Relaxed structures from a DFT study of CH3Cl adsorbed on Cu(111)

They can include metastable forms and reference structures, such as a clean host or a free molecule. Learned potentials proposed many of the starting structures, and made any amorphous part.

A slab (CClCu64H3), relaxed in rev-vdW-DF2 with the first 32 atoms held:
69
Lattice="10.2041 0 0 -5.102 8.837 0 0 0 25" pbc="T T F"
Cu 1.276 0.736 6
Cu 3.826 0.736 6
Cu 6.378 0.736 6
Cu 8.929 0.736 6
Cu 0 2.946 6
Cu 2.551 2.946 6
Cu 5.102 2.946 6
Cu 7.653 2.946 6
Cu -1.276 5.155 6
Cu 1.275 5.155 6
Cu 3.826 5.155 6
Cu 6.378 5.155 6
Cu -2.551 7.364 6
Cu 0 7.364 6
Cu 2.551 7.364 6
Cu 5.102 7.364 6
Cu 0 0 8.083
Cu 2.551 0 8.083
Cu 5.102 0 8.083
Cu 7.653 0 8.083
Cu -1.276 2.209 8.083
Cu 1.275 2.209 8.083
Cu 3.826 2.209 8.083
Cu 6.378 2.209 8.083
Cu -2.551 4.418 8.083
Cu 0 4.418 8.083
Cu 2.551 4.418 8.083
Cu 5.102 4.418 8.083
Cu -3.827 6.628 8.083
Cu -1.276 6.628 8.083
Cu 1.276 6.628 8.083
Cu 3.826 6.628 8.083
Cu 5.07 1.493 10.145
Cu 7.619 1.494 10.145
Cu -1.312 3.702 10.141
Cu 1.242 3.703 10.141
Cu 3.797 3.703 10.142
Cu 6.344 3.701 10.148
Cu -2.585 5.909 10.144
Cu -0.034 5.911 10.148
Cu 2.518 5.911 10.15
Cu 5.07 5.908 10.144
Cu -1.308 8.12 10.147
Cu 1.242 8.121 10.148
Cu 3.793 8.12 10.148
Cu -0.025 1.486 10.165
Cu 2.508 1.486 10.164
Cu -3.861 8.13 10.166
Cu 3.8 0.76 12.198
Cu 6.337 0.761 12.212
Cu 8.874 0.759 12.2
Cu -0.046 2.985 12.187
Cu 2.516 2.984 12.185
Cu 5.062 2.97 12.21
Cu 7.613 2.97 12.209
Cu -1.316 5.177 12.212
Cu 1.234 5.181 12.21
Cu 3.786 5.178 12.212
Cu 6.338 5.176 12.21
Cu -2.583 7.373 12.196
Cu -0.038 7.386 12.21
Cu 2.508 7.387 12.211
Cu 5.053 7.374 12.194
Cu 1.236 0.761 12.284
Cl 1.231 0.596 14.896
H 2.21 2.746 15.182
H 0.408 2.812 15.178
C 1.29 2.279 15.55
H 1.286 2.202 16.641

A slab (CClCu64H3), relaxed in rev-vdW-DF2 with the first 32 atoms held:
69
Lattice="10.2041 0 0 -5.102 8.837 0 0 0 25" pbc="T T F"
Cu 1.276 0.736 6
Cu 3.826 0.736 6
Cu 6.378 0.736 6
Cu 8.929 0.736 6
Cu 0 2.946 6
Cu 2.551 2.946 6
Cu 5.102 2.946 6
Cu 7.653 2.946 6
Cu -1.276 5.155 6
Cu 1.275 5.155 6
Cu 3.826 5.155 6
Cu 6.378 5.155 6
Cu -2.551 7.364 6
Cu 0 7.364 6
Cu 2.551 7.364 6
Cu 5.102 7.364 6
Cu 0 0 8.083
Cu 2.551 0 8.083
Cu 5.102 0 8.083
Cu 7.653 0 8.083
Cu -1.276 2.209 8.083
Cu 1.275 2.209 8.083
Cu 3.826 2.209 8.083
Cu 6.378 2.209 8.083
Cu -2.551 4.418 8.083
Cu 0 4.418 8.083
Cu 2.551 4.418 8.083
Cu 5.102 4.418 8.083
Cu -3.827 6.628 8.083
Cu -1.276 6.628 8.083
Cu 1.276 6.628 8.083
Cu 3.826 6.628 8.083
Cu 2.52 1.491 10.141
Cu 5.069 1.493 10.148
Cu 7.619 1.492 10.148
Cu 3.795 3.703 10.142
Cu 6.343 3.703 10.145
Cu -2.587 5.91 10.143
Cu -0.033 5.911 10.148
Cu 2.519 5.91 10.147
Cu 5.068 5.91 10.148
Cu -3.861 8.116 10.14
Cu -1.31 8.119 10.149
Cu 3.793 8.117 10.145
Cu -0.036 1.503 10.164
Cu -1.301 3.696 10.167
Cu 1.232 3.697 10.166
Cu 1.242 8.12 10.151
Cu 1.245 0.746 12.184
Cu 8.88 0.747 12.196
Cu 3.788 0.758 12.21
Cu 6.333 0.759 12.212
Cu 2.526 2.965 12.191
Cu 5.06 2.969 12.212
Cu 7.596 2.968 12.198
Cu -1.324 5.194 12.195
Cu 1.24 5.189 12.2
Cu 3.787 5.177 12.21
Cu 6.334 5.18 12.209
Cu -2.594 7.388 12.211
Cu -0.042 7.391 12.212
Cu 2.511 7.387 12.213
Cu 5.062 7.386 12.21
Cu -0.04 2.966 12.285
Cl -0.171 3.056 14.899
H 0.697 0.852 15.134
H 1.988 2.107 15.226
C 0.981 1.825 15.55
H 0.888 1.839 16.64

A slab (CClCu64H3), relaxed in rev-vdW-DF2 with the first 32 atoms held:
69
Lattice="10.2041 0 0 -5.102 8.837 0 0 0 25" pbc="T T F"
Cu 1.276 0.736 6
Cu 3.826 0.736 6
Cu 6.378 0.736 6
Cu 8.929 0.736 6
Cu 0 2.946 6
Cu 2.551 2.946 6
Cu 5.102 2.946 6
Cu 7.653 2.946 6
Cu -1.276 5.155 6
Cu 1.275 5.155 6
Cu 3.826 5.155 6
Cu 6.378 5.155 6
Cu -2.551 7.364 6
Cu 0 7.364 6
Cu 2.551 7.364 6
Cu 5.102 7.364 6
Cu 0 0 8.083
Cu 2.551 0 8.083
Cu 5.102 0 8.083
Cu 7.653 0 8.083
Cu -1.276 2.209 8.083
Cu 1.275 2.209 8.083
Cu 3.826 2.209 8.083
Cu 6.378 2.209 8.083
Cu -2.551 4.418 8.083
Cu 0 4.418 8.083
Cu 2.551 4.418 8.083
Cu 5.102 4.418 8.083
Cu -3.827 6.628 8.083
Cu -1.276 6.628 8.083
Cu 1.276 6.628 8.083
Cu 3.826 6.628 8.083
Cu 2.518 1.489 10.144
Cu 5.068 1.491 10.146
Cu 7.619 1.492 10.149
Cu -1.309 3.702 10.149
Cu 1.241 3.702 10.146
Cu 6.345 3.7 10.145
Cu -2.582 5.912 10.142
Cu -0.034 5.912 10.145
Cu -3.856 8.121 10.141
Cu -1.309 8.12 10.147
Cu 1.24 8.12 10.144
Cu 3.792 8.121 10.143
Cu -0.034 1.492 10.15
Cu 3.792 3.711 10.166
Cu 2.526 5.905 10.166
Cu 5.059 5.905 10.163
Cu 1.235 0.758 12.212
Cu 3.786 0.757 12.209
Cu 6.337 0.759 12.212
Cu 8.887 0.761 12.212
Cu -0.044 2.967 12.213
Cu 2.5 2.956 12.193
Cu 5.07 2.957 12.199
Cu 7.615 2.968 12.211
Cu -1.317 5.179 12.212
Cu 1.22 5.175 12.198
Cu 6.353 5.178 12.191
Cu -2.591 7.387 12.208
Cu -0.042 7.388 12.207
Cu 2.506 7.403 12.195
Cu 5.067 7.402 12.183
Cu 3.789 5.179 12.284
Cl 3.689 5.056 14.897
H 4.369 7.323 15.147
H 5.763 6.18 15.218
C 4.738 6.374 15.552
H 4.656 6.342 16.642

A slab (CClCu64H3), relaxed in rev-vdW-DF2 with the first 32 atoms held:
69
Lattice="10.2041 0 0 -5.102 8.837 0 0 0 25" pbc="T T F"
Cu 1.276 0.736 6
Cu 3.826 0.736 6
Cu 6.378 0.736 6
Cu 8.929 0.736 6
Cu 0 2.946 6
Cu 2.551 2.946 6
Cu 5.102 2.946 6
Cu 7.653 2.946 6
Cu -1.276 5.155 6
Cu 1.275 5.155 6
Cu 3.826 5.155 6
Cu 6.378 5.155 6
Cu -2.551 7.364 6
Cu 0 7.364 6
Cu 2.551 7.364 6
Cu 5.102 7.364 6
Cu 0 0 8.083
Cu 2.551 0 8.083
Cu 5.102 0 8.083
Cu 7.653 0 8.083
Cu -1.276 2.209 8.083
Cu 1.275 2.209 8.083
Cu 3.826 2.209 8.083
Cu 6.378 2.209 8.083
Cu -2.551 4.418 8.083
Cu 0 4.418 8.083
Cu 2.551 4.418 8.083
Cu 5.102 4.418 8.083
Cu -3.827 6.628 8.083
Cu -1.276 6.628 8.083
Cu 1.276 6.628 8.083
Cu 3.826 6.628 8.083
Cu -0.034 1.49 10.144
Cu 2.517 1.492 10.148
Cu 5.069 1.492 10.15
Cu 7.62 1.49 10.145
Cu 1.243 3.701 10.147
Cu 3.793 3.702 10.148
Cu 6.344 3.701 10.147
Cu 2.518 5.911 10.145
Cu 5.067 5.912 10.144
Cu -3.864 8.12 10.14
Cu -1.309 8.122 10.141
Cu 1.245 8.121 10.143
Cu 3.793 8.12 10.148
Cu -1.31 3.711 10.166
Cu -2.576 5.904 10.164
Cu -0.043 5.905 10.165
Cu 1.234 0.758 12.211
Cu 3.785 0.762 12.21
Cu 6.337 0.759 12.213
Cu 8.888 0.757 12.21
Cu -0.032 2.954 12.195
Cu 2.513 2.967 12.21
Cu 5.058 2.968 12.211
Cu 7.604 2.956 12.195
Cu 1.248 5.177 12.2
Cu 3.785 5.179 12.212
Cu 6.322 5.178 12.198
Cu -2.598 7.403 12.185
Cu -0.036 7.402 12.188
Cu 2.511 7.388 12.21
Cu 5.061 7.388 12.209
Cu -1.317 5.18 12.284
Cl -1.314 5.011 14.897
H -2.536 7.038 15.148
H -0.754 7.302 15.219
C -1.586 6.673 15.553
H -1.617 6.589 16.643

A slab (CClCu64H3), relaxed in rev-vdW-DF2 with the first 32 atoms held:
69
Lattice="10.2041 0 0 -5.102 8.837 0 0 0 25" pbc="T T F"
Cu 1.276 0.736 6
Cu 3.826 0.736 6
Cu 6.378 0.736 6
Cu 8.929 0.736 6
Cu 0 2.946 6
Cu 2.551 2.946 6
Cu 5.102 2.946 6
Cu 7.653 2.946 6
Cu -1.276 5.155 6
Cu 1.275 5.155 6
Cu 3.826 5.155 6
Cu 6.378 5.155 6
Cu -2.551 7.364 6
Cu 0 7.364 6
Cu 2.551 7.364 6
Cu 5.102 7.364 6
Cu 0 0 8.083
Cu 2.551 0 8.083
Cu 5.102 0 8.083
Cu 7.653 0 8.083
Cu -1.276 2.209 8.083
Cu 1.275 2.209 8.083
Cu 3.826 2.209 8.083
Cu 6.378 2.209 8.083
Cu -2.551 4.418 8.083
Cu 0 4.418 8.083
Cu 2.551 4.418 8.083
Cu 5.102 4.418 8.083
Cu -3.827 6.628 8.083
Cu -1.276 6.628 8.083
Cu 1.276 6.628 8.083
Cu 3.826 6.628 8.083
Cu -0.031 1.494 10.142
Cu 2.517 1.494 10.144
Cu -1.307 3.702 10.147
Cu 1.242 3.702 10.148
Cu 3.79 3.701 10.143
Cu 6.345 3.702 10.148
Cu -0.033 5.909 10.146
Cu 2.517 5.907 10.141
Cu 5.068 5.91 10.148
Cu -3.86 8.121 10.148
Cu -1.309 8.12 10.148
Cu 3.795 8.119 10.14
Cu 5.077 1.487 10.167
Cu 7.61 1.488 10.165
Cu -2.585 5.911 10.151
Cu 1.24 8.131 10.165
Cu 1.234 0.761 12.212
Cu 3.769 0.759 12.197
Cu 8.905 0.757 12.188
Cu -0.039 2.968 12.21
Cu 2.508 2.971 12.209
Cu 5.053 2.985 12.195
Cu 7.618 2.981 12.199
Cu -1.315 5.178 12.213
Cu 1.236 5.178 12.21
Cu 3.784 5.179 12.211
Cu 6.336 5.182 12.212
Cu -2.595 7.387 12.212
Cu -0.047 7.377 12.198
Cu 2.521 7.374 12.185
Cu 5.063 7.387 12.209
Cu 6.339 0.759 12.285
Cl 6.212 0.863 14.898
H 8.486 0.229 15.21
H 2.278 7.643 15.153
C 2.429 8.652 15.551
H 2.348 8.671 16.642
